Relaxed structures from a DFT study of Ti substituting for Ni at the (011) twin boundary in MnP-type NiSi

They can include metastable forms and reference structures, such as a clean host or a free molecule. Learned potentials proposed many of the starting structures, and made any amorphous part.

A slab (Ni79Si80Ti), relaxed in r2SCAN with the first 24 atoms held:
160
Lattice="5.111 6.4961 0 -5.111 6.4961 0 0 0 40.47" pbc="T T F"
Si -0.293 2.347 19.711
Si 0.298 5.595 19.711
Si -0.293 8.843 19.711
Si 0.298 12.091 19.711
Si -2.95 4.055 20.719
Si 2.161 4.055 20.719
Si -2.156 7.303 20.719
Si 2.955 7.303 20.719
Ni 1.278 2.13 21.662
Ni -1.276 2.772 21.68
Ni -1.273 5.379 21.662
Ni 3.838 5.378 21.662
Ni -3.829 6.02 21.68
Ni 1.282 6.02 21.68
Ni 1.278 8.627 21.662
Ni -1.276 9.268 21.68
Si -0.399 0.802 22.62
Si 0.404 4.05 22.62
Si -0.399 7.298 22.62
Si 0.404 10.546 22.62
Si -2.842 5.568 23.636
Si 2.269 5.568 23.636
Si -2.263 8.816 23.636
Si 2.848 8.816 23.636
Si -2.855 5.608 6.443
Si -2.049 9.116 6.415
Si 2.153 5.737 6.541
Ti -4.106 7.686 6.491
Si 3.064 8.897 6.466
Ni -1.3 7.08 7.203
Ni 1.279 3.789 7.302
Ni 1.353 10.191 7.288
Ni 3.833 6.998 7.365
Ni -1.307 4.378 7.516
Ni -1.316 10.934 7.546
Ni 1.357 7.649 7.55
Si 0.463 12.238 8.128
Si 0.318 5.745 8.227
Si -0.35 8.967 8.191
Si -0.32 2.477 8.294
Si -2.256 7.435 9.172
Si -2.874 4.204 9.264
Si 2.223 4.24 9.263
Si 2.864 7.48 9.306
Ni 1.257 2.284 10.028
Ni 3.907 5.551 9.985
Ni 1.209 8.791 10.05
Ni -1.232 5.52 10.051
Ni -3.783 6.103 10.323
Ni -1.311 9.353 10.311
Ni -1.305 2.855 10.393
Ni 1.292 6.118 10.366
Si -0.327 0.913 11.12
Si 0.37 4.173 11.14
Si -0.387 7.421 11.124
Si 0.341 10.682 11.13
Si -2.2 5.813 12.104
Si 2.923 5.813 12.066
Si -2.902 9.063 12.095
Si 2.183 9.069 12.108
Ni -1.239 3.868 12.883
Ni -3.869 7.115 12.882
Ni 1.241 7.117 12.876
Ni -1.237 10.366 12.883
Ni 1.325 4.46 13.212
Ni -1.318 7.704 13.216
Ni 3.803 7.706 13.193
Ni 1.309 10.953 13.221
Si 0.37 2.513 13.998
Si -0.361 5.758 13.998
Si 0.362 9.001 14.001
Si -0.369 12.26 13.996
Si -2.195 4.122 14.963
Si 2.916 4.117 14.964
Si -2.912 7.366 14.965
Si 2.202 7.367 14.953
Ni -1.236 2.175 15.732
Ni -3.874 5.423 15.736
Ni 1.242 5.425 15.735
Ni -1.237 8.668 15.743
Ni 1.317 2.753 16.088
Ni -1.312 6.001 16.087
Ni 3.796 6.003 16.083
Ni 1.318 9.25 16.083
Si 0.366 0.806 16.877
Si -0.362 4.055 16.875
Si 0.37 7.303 16.876
Si -0.364 10.551 16.877
Si -2.905 5.648 17.825
Si 2.208 5.648 17.824
Si -2.203 8.897 17.828
Si 2.908 8.896 17.823
Ni 1.242 3.717 18.601
Ni -1.238 6.965 18.6
Ni 3.873 6.965 18.602
Ni 1.243 10.212 18.601
Ni -1.334 4.27 18.977
Ni -3.773 7.518 18.978
Ni 1.339 7.518 18.979
Ni -1.334 10.767 18.979
Ni -1.215 4.238 24.355
Ni -3.89 7.486 24.355
Ni 1.221 7.486 24.355
Ni -1.215 10.734 24.355
Ni 1.318 3.692 24.743
Ni -1.312 6.94 24.743
Ni 3.799 6.94 24.744
Ni 1.318 10.188 24.744
Si -0.339 2.37 25.515
Si 0.345 5.619 25.515
Si -0.34 8.867 25.515
Si 0.346 12.115 25.515
Si -2.186 4.018 26.464
Si 2.925 4.018 26.464
Si -2.919 7.266 26.464
Si 2.192 7.266 26.464
Ni 1.244 2.715 27.267
Ni -1.238 5.963 27.267
Ni 3.873 5.963 27.267
Ni 1.243 9.211 27.267
Ni -1.315 2.132 27.596
Ni -3.79 5.38 27.596
Ni 1.321 5.38 27.596
Ni -1.315 8.629 27.596
Si 0.357 0.827 28.376
Si -0.351 4.075 28.376
Si 0.357 7.323 28.376
Si -0.351 10.571 28.376
Si -2.192 5.676 29.345
Si 2.919 5.676 29.345
Si -2.913 8.924 29.345
Si 2.198 8.924 29.345
Ni 1.252 4.366 30.131
Ni -1.246 7.614 30.131
Ni 3.865 7.614 30.131
Ni 1.252 10.863 30.131
Ni -1.32 3.785 30.439
Ni -3.785 7.034 30.439
Ni 1.326 7.034 30.439
Ni -1.32 10.282 30.439
Si 0.34 2.474 31.21
Si -0.334 5.722 31.21
Si 0.34 8.97 31.21
Si -0.334 12.218 31.21
Si -2.899 3.956 32.261
Si 2.213 3.955 32.262
Si -2.207 7.203 32.262
Si 2.904 7.203 32.262
Ni -1.206 2.643 32.952
Ni -3.9 5.892 32.953
Ni 1.211 5.892 32.953
Ni -1.206 9.14 32.953
Ni 1.279 2.009 33.189
Ni -1.272 5.257 33.189
Ni 3.839 5.257 33.189
Ni 1.279 8.505 33.189
Si -0.4 0.707 33.965
Si 0.406 3.955 33.965
Si -0.4 7.203 33.965
Si 0.406 10.451 33.965
